Relaxed structures: I-42d CuGaSe2(101) on F-43m BeS(110)

3 cells of CuGaSe2(101) on 6 of BeS(110), with [1-3-1] along [1-1-4]; the film is strained by +0.4% and −3.7% in the plane and +1.4% along its normal. The learned potential PET-MAD placed the film on the substrate, for up to three pairs of terminations. DFT then relaxed up to 6 Å on each side of the interface, with the rest of the substrate held and the rest of the film rigid, and the same atoms of each slab alone.

The interface (66 Be, 30 Cu, 30 Ga, 66 S and 60 Se atoms), relaxed in r2SCAN+rVV10:
252
Lattice="3.4399 9.7294 0 -10.3196 0 0 0 0 57.6" pbc="T T F"
S -8.602 3.59 7.032
S -5.162 3.59 7.032
S -1.723 3.59 7.032
S -5.162 8.455 7.032
S -1.722 8.455 7.032
S 1.717 8.455 7.032
Be -6.882 4.526 7.523
Be -3.442 4.526 7.523
Be -0.002 4.526 7.523
Be -6.882 9.39 7.523
Be -3.442 9.39 7.523
Be -0.002 9.39 7.523
S -6.878 1.22 8.84
S -3.438 1.22 8.84
S 0.002 1.22 8.84
Be -8.597 2.434 8.782
Be -5.158 2.434 8.782
Be -1.718 2.434 8.782
S -6.878 6.085 8.84
S -3.438 6.085 8.84
S 0.002 6.085 8.84
Be -5.158 7.299 8.782
Be -1.718 7.299 8.782
Be 1.722 7.299 8.782
S -8.599 3.641 10.538
S -5.159 3.641 10.538
S -1.72 3.641 10.538
S -5.159 8.506 10.538
S -1.72 8.506 10.538
S 1.72 8.506 10.538
Be -6.879 4.861 10.568
Be -3.439 4.861 10.568
Be 0.001 4.861 10.568
Be -6.879 9.726 10.568
Be -3.439 9.726 10.568
Be 0.001 9.726 10.568
S -6.88 1.216 12.261
S -3.44 1.216 12.261
S 0 1.216 12.261
Be -8.6 2.432 12.261
Be -5.16 2.432 12.261
Be -1.72 2.432 12.261
S -6.88 6.081 12.261
S -3.44 6.081 12.261
S 0 6.081 12.261
Be -5.16 7.297 12.261
Be -1.72 7.297 12.261
Be 1.72 7.297 12.261
Be -6.88 0 13.981
Be -3.44 0 13.981
Be 0 0 13.981
S -8.6 3.649 13.981
S -5.16 3.649 13.981
S -1.72 3.649 13.981
Be -6.88 4.865 13.981
Be -3.44 4.865 13.981
Be 0 4.865 13.981
S -5.16 8.513 13.981
S -1.72 8.513 13.981
S 1.72 8.513 13.981
S -6.88 1.216 15.701
S -3.44 1.216 15.701
S 0 1.216 15.701
Be -8.6 2.432 15.701
Be -5.16 2.432 15.701
Be -1.72 2.432 15.701
S -6.88 6.081 15.701
S -3.44 6.081 15.701
S 0 6.081 15.701
Be -5.16 7.297 15.701
Be -1.72 7.297 15.701
Be 1.72 7.297 15.701
Be -6.88 0 17.421
Be -3.44 0 17.421
Be 0 0 17.421
S -8.6 3.649 17.421
S -5.16 3.649 17.421
S -1.72 3.649 17.421
Be -6.88 4.865 17.421
Be -3.44 4.865 17.421
Be 0 4.865 17.421
S -5.16 8.513 17.421
S -1.72 8.513 17.421
S 1.72 8.513 17.421
S -6.88 1.216 19.141
S -3.44 1.216 19.141
S 0 1.216 19.141
Be -8.6 2.432 19.141
Be -5.16 2.432 19.141
Be -1.72 2.432 19.141
S -6.88 6.081 19.141
S -3.44 6.081 19.141
S 0 6.081 19.141
Be -5.16 7.297 19.141
Be -1.72 7.297 19.141
Be 1.72 7.297 19.141
Be -6.88 0.004 20.845
Be -3.437 0.004 20.832
S -5.16 3.648 20.838
Be -6.898 4.848 20.825
Be -3.407 4.839 20.815
S -5.161 8.522 20.831
Be -0.005 0.011 20.902
S -8.614 3.628 20.875
S -1.7 3.616 20.872
Be -0.008 4.861 20.881
S -1.71 8.523 20.859
S 1.708 8.513 20.866
S -6.918 6.121 22.513
S -3.378 6.119 22.48
Be -5.13 7.274 22.517
S -6.887 1.244 22.588
S -3.434 1.25 22.551
Be -8.653 2.416 22.625
Be -5.156 2.438 22.571
S -0.017 6.038 22.648
Be -1.665 7.311 22.6
Be 1.659 7.288 22.6
S 0.007 1.149 22.705
Be -1.677 2.42 22.654
Be -3.357 4.644 23.833
Be -6.926 4.652 23.878
Be -3.441 9.441 23.929
Be 0.016 9.487 23.899
S -5.138 3.818 24.162
S -5.053 8.309 24.254
S 1.691 8.439 24.345
S -1.694 8.515 24.349
S -1.792 3.537 24.397
S -8.627 3.637 24.359
Be -0.134 4.746 24.375
Be -6.789 9.436 24.383
Cu 0.078 8.178 25.997
Cu -8.889 2.273 26.074
Se -0.29 5.896 26.418
Cu -4.712 4.219 26.536
Se -9.758 0.153 26.583
Se -5.529 2.056 26.661
Cu -4.514 8.585 27.41
Cu -3.399 2.174 27.587
Se -4.153 6.208 27.639
Cu 1.484 5.508 27.828
Se 0.402 9.555 27.879
Se -8.587 3.23 28.188
Ga -1.83 5.653 28.267
Ga 2.69 9.161 28.46
Ga -6.488 2.219 28.765
Se -2.071 3.372 29.058
Se -7.613 6.834 29.191
Se -3.302 9.598 29.241
Ga -5.467 5.898 29.723
Ga 0.109 2.704 29.824
Ga -1.013 9.082 29.812
Se -1.088 6.751 30.345
Se 0.044 0.432 30.485
Se -5.611 3.621 30.506
Cu -3.386 2.966 31.026
Cu 1.171 6.226 30.979
Cu -4.675 9.435 31.142
Se -3.577 0.665 31.681
Se 1.009 3.909 31.681
Se -4.724 7.152 31.681
Cu -1.364 0.034 32.314
Cu -7.098 3.277 32.314
Cu -2.511 6.521 32.314
Se -7.271 0.982 32.931
Se -2.684 4.225 32.931
Se 1.902 7.468 32.931
Ga -5.053 0.341 33.569
Ga -0.466 3.584 33.569
Ga -6.2 6.827 33.569
Se -0.612 1.277 34.208
Se -6.345 4.521 34.208
Se -1.758 7.764 34.208
Ga -8.709 0.644 34.851
Ga -4.123 3.888 34.851
Ga 0.464 7.131 34.851
Se -4.25 1.58 35.487
Se 0.336 4.823 35.487
Se -5.397 8.066 35.487
Cu -2.028 0.973 36.105
Cu -7.761 4.216 36.105
Cu -3.175 7.459 36.105
Se -7.905 1.921 36.74
Se -3.318 5.164 36.74
Se 1.268 8.407 36.74
Cu -5.692 1.29 37.373
Cu -1.105 4.533 37.373
Cu -6.839 7.776 37.373
Se -1.279 2.238 37.991
Se -7.012 5.481 37.991
Se -2.425 8.724 37.991
Ga -9.381 1.597 38.628
Ga -4.794 4.84 38.628
Ga -0.208 8.083 38.628
Se -4.939 2.533 39.267
Se -0.353 5.776 39.267
Se -6.086 9.019 39.267
Ga -2.717 1.9 39.911
Ga -8.45 5.143 39.911
Ga -3.864 8.386 39.911
Se -8.578 2.836 40.547
Se -3.991 6.079 40.547
Se 0.595 9.322 40.547
Cu -6.356 2.228 41.164
Cu -1.769 5.472 41.164
Cu 2.817 8.715 41.164
Se -1.913 3.176 41.8
Se -7.646 6.419 41.8
Se -3.059 9.662 41.8
Cu 0.3 2.545 42.433
Cu -5.433 5.788 42.433
Cu -0.847 9.031 42.433
Se -10.193 0.25 43.05
Se -5.606 3.493 43.05
Se -1.02 6.736 43.05
Ga -3.389 2.852 43.688
Ga 1.198 6.095 43.688
Ga -4.535 9.338 43.688
Se -3.534 0.545 44.327
Se 1.053 3.788 44.327
Se -4.68 7.031 44.327
Ga -7.045 3.155 44.97
Ga -2.458 6.398 44.97
Ga 2.128 9.642 44.97
Se -7.158 0.843 45.6
Se -2.571 4.086 45.6
Se 2.016 7.329 45.6
Cu -4.95 0.184 46.244
Cu -0.363 3.427 46.244
Cu -6.096 6.67 46.244
Se -0.47 1.123 46.863
Se -6.203 4.367 46.863
Se -1.616 7.61 46.863
Cu -8.525 0.634 47.557
Cu -3.939 3.878 47.557
Cu 0.648 7.121 47.557
Se -4.069 1.513 48.029
Se 0.518 4.756 48.029
Se -5.215 7.999 48.029
Ga -1.892 0.711 48.802
Ga -7.625 3.954 48.802
Ga -3.039 7.197 48.802
Ga -5.789 0.713 49.43
Ga -1.203 3.956 49.43
Ga -6.936 7.199 49.43
Se -7.895 1.718 49.588
Se -3.308 4.961 49.588
Se 1.278 8.205 49.588
Se -1.036 1.982 50.614
Se -6.769 5.225 50.614
Se -2.183 8.468 50.614

The strained slab of I-42d CuGaSe2(101) alone (30 Cu, 30 Ga and 60 Se atoms), relaxed in r2SCAN+rVV10:
120
Lattice="3.4399 9.7294 0 -10.3196 0 0 0 0 38.4" pbc="T T F"
Se -5.317 2.419 7.04
Se -0.73 5.662 7.04
Se -6.464 8.905 7.04
Cu -9.242 1.2 7.694
Cu -4.655 4.443 7.694
Cu -0.068 7.686 7.694
Cu -3.376 2.272 8.333
Cu 1.21 5.514 8.333
Cu -4.523 8.758 8.333
Se -8.669 3.144 8.68
Se -4.083 6.387 8.68
Se 0.504 9.63 8.68
Ga -6.393 2.407 9.168
Ga -1.806 5.65 9.168
Ga 2.78 8.893 9.168
Se -6.622 0.101 9.913
Se -2.035 3.344 9.913
Se -7.768 6.587 9.913
Ga 0.186 2.63 10.549
Ga -5.547 5.873 10.549
Ga -0.96 9.116 10.549
Se 0.074 0.327 11.181
Se -5.659 3.57 11.181
Se -1.073 6.813 11.181
Cu -3.441 2.953 11.8
Cu 1.146 6.196 11.8
Cu -4.587 9.44 11.8
Se -3.57 0.653 12.429
Se 1.017 3.896 12.429
Se -4.717 7.139 12.429
Cu -1.357 0.022 13.062
Cu -7.09 3.265 13.062
Cu -2.504 6.508 13.062
Se -7.264 0.97 13.679
Se -2.677 4.213 13.679
Se 1.909 7.456 13.679
Ga -5.046 0.329 14.317
Ga -0.459 3.572 14.317
Ga -6.192 6.815 14.317
Se -0.604 1.265 14.956
Se -6.337 4.508 14.956
Se -1.751 7.751 14.956
Ga -8.702 0.632 15.599
Ga -4.116 3.875 15.599
Ga 0.471 7.118 15.599
Se -4.243 1.568 16.235
Se 0.343 4.811 16.235
Se -5.39 8.054 16.235
Cu -2.021 0.96 16.853
Cu -7.754 4.203 16.853
Cu -3.167 7.447 16.853
Se -7.898 1.908 17.488
Se -3.311 5.151 17.488
Se 1.275 8.395 17.488
Cu -5.685 1.277 18.121
Cu -1.098 4.52 18.121
Cu -6.831 7.763 18.121
Se -1.272 2.225 18.739
Se -7.005 5.468 18.739
Se -2.418 8.711 18.739
Ga -9.373 1.584 19.377
Ga -4.787 4.827 19.377
Ga -0.2 8.07 19.377
Se -4.932 2.52 20.015
Se -0.345 5.763 20.015
Se -6.078 9.007 20.015
Ga -2.71 1.887 20.659
Ga -8.443 5.13 20.659
Ga -3.857 8.373 20.659
Se -8.571 2.823 21.295
Se -3.984 6.066 21.295
Se 0.602 9.309 21.295
Cu -6.348 2.216 21.913
Cu -1.762 5.459 21.913
Cu 2.825 8.702 21.913
Se -1.905 3.164 22.548
Se -7.639 6.407 22.548
Se -3.052 9.65 22.548
Cu 0.307 2.532 23.181
Cu -5.426 5.776 23.181
Cu -0.839 9.019 23.181
Se -10.186 0.237 23.798
Se -5.599 3.48 23.798
Se -1.013 6.724 23.798
Ga -3.381 2.839 24.436
Ga 1.205 6.083 24.436
Ga -4.528 9.326 24.436
Se -3.526 0.532 25.075
Se 1.06 3.776 25.075
Se -4.673 7.019 25.075
Ga -7.038 3.143 25.719
Ga -2.451 6.386 25.719
Ga 2.135 9.629 25.719
Se -7.15 0.83 26.348
Se -2.564 4.073 26.348
Se 2.023 7.317 26.348
Cu -4.942 0.171 26.992
Cu -0.356 3.414 26.992
Cu -6.089 6.657 26.992
Se -0.462 1.111 27.611
Se -6.195 4.354 27.611
Se -1.609 7.597 27.611
Cu -8.518 0.622 28.305
Cu -3.931 3.865 28.305
Cu 0.655 7.108 28.305
Se -4.061 1.5 28.777
Se 0.525 4.744 28.777
Se -5.208 7.987 28.777
Ga -1.885 0.698 29.55
Ga -7.618 3.941 29.55
Ga -3.031 7.184 29.55
Ga -5.782 0.7 30.178
Ga -1.195 3.943 30.178
Ga -6.929 7.186 30.178
Se -7.888 1.706 30.336
Se -3.301 4.949 30.336
Se 1.285 8.192 30.336
Se -1.029 1.969 31.362
Se -6.762 5.213 31.362
Se -2.175 8.456 31.362

The interface (66 Be, 30 Cu, 30 Ga, 66 S and 60 Se atoms), relaxed in r2SCAN+rVV10:
252
Lattice="3.4399 9.7294 0 -10.3196 0 0 0 0 60.48" pbc="T T F"
S -8.602 3.59 7.93
S -5.162 3.59 7.93
S -1.723 3.59 7.93
S -5.162 8.455 7.93
S -1.722 8.455 7.93
S 1.717 8.455 7.93
Be -6.882 4.526 8.421
Be -3.442 4.526 8.421
Be -0.002 4.526 8.421
Be -6.882 9.39 8.421
Be -3.442 9.39 8.421
Be -0.002 9.39 8.421
S -6.878 1.22 9.737
S -3.438 1.22 9.737
S 0.002 1.22 9.737
Be -8.597 2.434 9.68
Be -5.158 2.434 9.68
Be -1.718 2.434 9.68
S -6.878 6.085 9.737
S -3.438 6.085 9.737
S 0.002 6.085 9.737
Be -5.158 7.299 9.68
Be -1.718 7.299 9.68
Be 1.722 7.299 9.68
S -8.599 3.641 11.435
S -5.159 3.641 11.435
S -1.72 3.641 11.435
S -5.159 8.506 11.435
S -1.72 8.506 11.435
S 1.72 8.506 11.435
Be -6.879 4.861 11.466
Be -3.439 4.861 11.466
Be 0.001 4.861 11.466
Be -6.879 9.726 11.466
Be -3.439 9.726 11.466
Be 0.001 9.726 11.466
S -6.88 1.216 13.159
S -3.44 1.216 13.159
S 0 1.216 13.159
Be -8.6 2.432 13.159
Be -5.16 2.432 13.159
Be -1.72 2.432 13.159
S -6.88 6.081 13.159
S -3.44 6.081 13.159
S 0 6.081 13.159
Be -5.16 7.297 13.159
Be -1.72 7.297 13.159
Be 1.72 7.297 13.159
Be -6.88 0 14.879
Be -3.44 0 14.879
Be 0 0 14.879
S -8.6 3.649 14.879
S -5.16 3.649 14.879
S -1.72 3.649 14.879
Be -6.88 4.865 14.879
Be -3.44 4.865 14.879
Be 0 4.865 14.879
S -5.16 8.513 14.879
S -1.72 8.513 14.879
S 1.72 8.513 14.879
S -6.88 1.216 16.599
S -3.44 1.216 16.599
S 0 1.216 16.599
Be -8.6 2.432 16.599
Be -5.16 2.432 16.599
Be -1.72 2.432 16.599
S -6.88 6.081 16.599
S -3.44 6.081 16.599
S 0 6.081 16.599
Be -5.16 7.297 16.599
Be -1.72 7.297 16.599
Be 1.72 7.297 16.599
Be -6.88 0 18.319
Be -3.44 0 18.319
Be 0 0 18.319
S -8.6 3.649 18.319
S -5.16 3.649 18.319
S -1.72 3.649 18.319
Be -6.88 4.865 18.319
Be -3.44 4.865 18.319
Be 0 4.865 18.319
S -5.16 8.513 18.319
S -1.72 8.513 18.319
S 1.72 8.513 18.319
S -6.88 1.216 20.039
S -3.44 1.216 20.039
S 0 1.216 20.039
Be -8.6 2.432 20.039
Be -5.16 2.432 20.039
Be -1.72 2.432 20.039
S -6.88 6.081 20.039
S -3.44 6.081 20.039
S 0 6.081 20.039
Be -5.16 7.297 20.039
Be -1.72 7.297 20.039
Be 1.72 7.297 20.039
S -1.724 3.64 21.742
Be -6.884 4.864 21.745
Be -3.446 4.86 21.738
Be -0.002 4.859 21.741
Be -6.879 9.72 21.737
Be -3.444 9.725 21.744
Be -0.01 9.717 21.736
S -8.602 3.638 21.769
S -5.166 3.64 21.764
S -5.162 8.501 21.763
S -1.727 8.498 21.763
S 1.716 8.501 21.761
S -6.885 1.221 23.478
S -3.461 1.21 23.46
S -0.001 1.217 23.462
Be -8.604 2.439 23.546
Be -5.171 2.44 23.537
Be -1.735 2.413 23.477
S -6.887 6.087 23.482
S -3.452 6.083 23.471
S -0.005 6.078 23.477
Be -5.166 7.307 23.542
Be -1.728 7.291 23.531
Be 1.71 7.303 23.533
Be -6.893 4.55 24.828
Be -3.46 4.535 24.797
Be -0.012 4.533 24.817
Be -6.885 9.418 24.813
Be -3.443 9.422 24.831
Be -0.02 9.416 24.817
S -1.743 3.561 25.191
S -8.611 3.596 25.304
S -5.174 3.597 25.289
S -1.73 8.444 25.275
S -5.162 8.474 25.285
S 1.705 8.479 25.268
Se -5.933 0.912 28.181
Se -1.355 4.196 28.325
Se -7.162 7.325 28.26
Se -9.439 1.146 29.23
Se -4.841 4.411 29.271
Se -0.243 7.675 29.273
Ga -2.372 8.641 29.34
Ga -1.206 2.183 29.44
Ga -6.961 5.371 29.457
Ga -5.119 2.167 30.028
Ga -6.272 8.633 30.023
Ga -0.509 5.456 30.119
Se -2.937 1.369 30.806
Se -4.073 7.866 30.777
Se -8.671 4.588 30.857
Cu -8.8 2.219 31.265
Cu -4.207 5.516 31.282
Cu 0.396 8.744 31.302
Se -6.534 1.759 31.965
Se -1.962 5.013 32.004
Se 2.647 8.247 31.977
Cu -2.068 2.695 32.582
Cu -7.789 5.946 32.597
Cu -3.222 9.18 32.578
Se 0.147 2.054 33.231
Se -5.579 5.302 33.235
Se -1.004 8.545 33.235
Ga -5.696 2.989 33.871
Ga -1.109 6.232 33.871
Ga -6.842 9.476 33.871
Se -3.472 2.357 34.51
Se 1.114 5.6 34.51
Se -4.619 8.843 34.51
Ga -3.616 0.051 35.153
Ga 0.97 3.294 35.153
Ga -4.763 6.538 35.153
Se -7.132 2.645 35.789
Se -2.545 5.888 35.789
Se 2.041 9.132 35.789
Cu -7.3 0.348 36.407
Cu -2.713 3.591 36.407
Cu 1.873 6.834 36.407
Se -0.501 2.961 37.042
Se -6.234 6.204 37.042
Se -1.648 9.447 37.042
Cu -0.644 0.665 37.675
Cu -6.377 3.908 37.675
Cu -1.79 7.151 37.675
Se -8.742 0.063 38.293
Se -4.155 3.306 38.293
Se 0.431 6.549 38.293
Ga -4.29 1.001 38.931
Ga 0.296 4.245 38.931
Ga -5.437 7.488 38.931
Se -2.067 0.369 39.569
Se -7.8 3.612 39.569
Se -3.214 6.855 39.569
Ga -7.944 1.307 40.213
Ga -3.357 4.55 40.213
Ga 1.229 7.793 40.213
Se -5.726 0.658 40.849
Se -1.139 3.901 40.849
Se -6.873 7.144 40.849
Cu -1.308 1.603 41.467
Cu -7.041 4.846 41.467
Cu -2.454 8.089 41.467
Se -9.415 0.974 42.102
Se -4.829 4.217 42.102
Se -0.243 7.46 42.102
Cu -4.971 1.92 42.735
Cu -0.385 5.163 42.735
Cu -6.118 8.406 42.735
Se -2.75 1.318 43.352
Se -8.483 4.562 43.352
Se -3.896 7.805 43.352
Ga -8.618 2.257 43.99
Ga -4.031 5.5 43.99
Ga 0.555 8.743 43.99
Se -6.395 1.625 44.629
Se -1.808 4.868 44.629
Se 2.779 8.111 44.629
Ga -1.952 2.562 45.273
Ga -7.685 5.805 45.273
Ga -3.098 9.048 45.273
Se 0.266 1.913 45.909
Se -5.467 5.156 45.909
Se -0.881 8.399 45.909
Cu -5.635 2.859 46.526
Cu -1.049 6.102 46.526
Cu -6.782 9.345 46.526
Se -3.423 2.229 47.162
Se 1.163 5.472 47.162
Se -4.57 8.715 47.162
Cu 1.045 3.17 47.784
Cu -4.688 6.413 47.784
Cu -0.101 9.656 47.784
Se -7.058 2.559 48.419
Se -2.471 5.803 48.419
Se 2.115 9.046 48.419
Ga -7.175 0.255 49.042
Ga -2.588 3.498 49.042
Ga 1.998 6.741 49.042
Se -0.368 2.787 49.667
Se -6.101 6.03 49.667
Se -1.514 9.273 49.667
Ga -0.58 0.486 50.433
Ga -6.313 3.729 50.433
Ga -1.726 6.973 50.433
Se -4.043 2.968 50.901
Se 0.544 6.212 50.901
Se -5.19 9.455 50.901
Cu -3.598 0.601 51.252
Cu 0.988 3.845 51.252
Cu -4.745 7.088 51.252
Cu -8.063 1.68 51.858
Cu -3.476 4.923 51.858
Cu 1.11 8.166 51.858
Se -1.664 0.452 52.555
Se -7.397 3.695 52.555
Se -2.811 6.938 52.555

The strained slab of I-42d CuGaSe2(101) alone (30 Cu, 30 Ga and 60 Se atoms), relaxed in r2SCAN+rVV10:
120
Lattice="3.4399 9.7294 0 -10.3196 0 0 0 0 38.4" pbc="T T F"
Se -5.991 0.897 7.038
Se -1.405 4.14 7.038
Se -7.137 7.384 7.04
Se -9.444 1.166 8.062
Se -4.858 4.408 8.061
Se -0.272 7.652 8.061
Ga -1.237 2.163 8.214
Ga -6.97 5.405 8.215
Ga -2.384 8.648 8.214
Ga -5.128 2.17 8.844
Ga -0.542 5.413 8.844
Ga -6.274 8.657 8.845
Se -2.953 1.367 9.619
Se -8.686 4.609 9.619
Se -4.098 7.852 9.619
Cu -8.811 2.24 10.097
Cu -4.226 5.482 10.096
Cu 0.359 8.726 10.095
Se -6.546 1.763 10.786
Se -1.96 5.008 10.785
Se 2.625 8.251 10.785
Cu -2.069 2.7 11.393
Cu -7.803 5.943 11.393
Cu -3.216 9.185 11.393
Se 0.139 2.047 12.05
Se -5.595 5.29 12.051
Se -1.009 8.533 12.051
Ga -5.707 2.979 12.678
Ga -1.12 6.222 12.678
Ga -6.853 9.466 12.678
Se -3.483 2.347 13.317
Se 1.103 5.59 13.317
Se -4.63 8.833 13.317
Ga -3.627 0.041 13.96
Ga 0.959 3.284 13.96
Ga -4.774 6.527 13.96
Se -7.143 2.635 14.596
Se -2.556 5.878 14.596
Se 2.03 9.122 14.596
Cu -7.311 0.338 15.214
Cu -2.724 3.581 15.214
Cu 1.862 6.824 15.214
Se -0.512 2.951 15.849
Se -6.245 6.194 15.849
Se -1.659 9.438 15.849
Cu -0.655 0.655 16.482
Cu -6.388 3.898 16.482
Cu -1.801 7.141 16.482
Se -8.753 0.053 17.1
Se -4.166 3.296 17.1
Se 0.42 6.539 17.1
Ga -4.301 0.991 17.737
Ga 0.285 4.235 17.737
Ga -5.448 7.478 17.737
Se -2.078 0.359 18.376
Se -7.811 3.602 18.376
Se -3.225 6.845 18.376
Ga -7.955 1.297 19.02
Ga -3.368 4.54 19.02
Ga 1.218 7.783 19.02
Se -5.737 0.648 19.656
Se -1.15 3.891 19.656
Se -6.884 7.134 19.656
Cu -1.319 1.593 20.273
Cu -7.052 4.836 20.273
Cu -2.465 8.079 20.273
Se -9.426 0.964 20.909
Se -4.84 4.207 20.909
Se -0.253 7.45 20.909
Cu -4.982 1.91 21.542
Cu -0.396 5.153 21.542
Cu -6.129 8.396 21.542
Se -2.761 1.308 22.159
Se -8.494 4.552 22.159
Se -3.907 7.795 22.159
Ga -8.629 2.247 22.797
Ga -4.042 5.49 22.797
Ga 0.544 8.733 22.797
Se -6.405 1.615 23.436
Se -1.819 4.858 23.436
Se 2.768 8.101 23.436
Ga -1.963 2.552 24.079
Ga -7.696 5.795 24.079
Ga -3.109 9.038 24.079
Se 0.255 1.903 24.716
Se -5.478 5.146 24.716
Se -0.891 8.389 24.716
Cu -5.646 2.849 25.333
Cu -1.06 6.092 25.333
Cu -6.793 9.335 25.333
Se -3.434 2.219 25.968
Se 1.152 5.462 25.968
Se -4.581 8.705 25.968
Cu 1.034 3.16 26.591
Cu -4.699 6.403 26.591
Cu -0.112 9.646 26.591
Se -7.069 2.549 27.226
Se -2.482 5.793 27.226
Se 2.104 9.036 27.226
Ga -7.186 0.245 27.849
Ga -2.599 3.488 27.849
Ga 1.987 6.731 27.849
Se -0.379 2.777 28.474
Se -6.112 6.02 28.474
Se -1.525 9.263 28.474
Ga -0.591 0.476 29.24
Ga -6.324 3.719 29.24
Ga -1.737 6.963 29.24
Se -4.054 2.958 29.708
Se 0.533 6.202 29.708
Se -5.2 9.445 29.708
Cu -3.609 0.591 30.059
Cu 0.978 3.834 30.059
Cu -4.756 7.078 30.059
Cu -8.074 1.67 30.665
Cu -3.487 4.913 30.665
Cu 1.099 8.157 30.665
Se -1.675 0.442 31.362
Se -7.408 3.685 31.362
Se -2.821 6.928 31.362
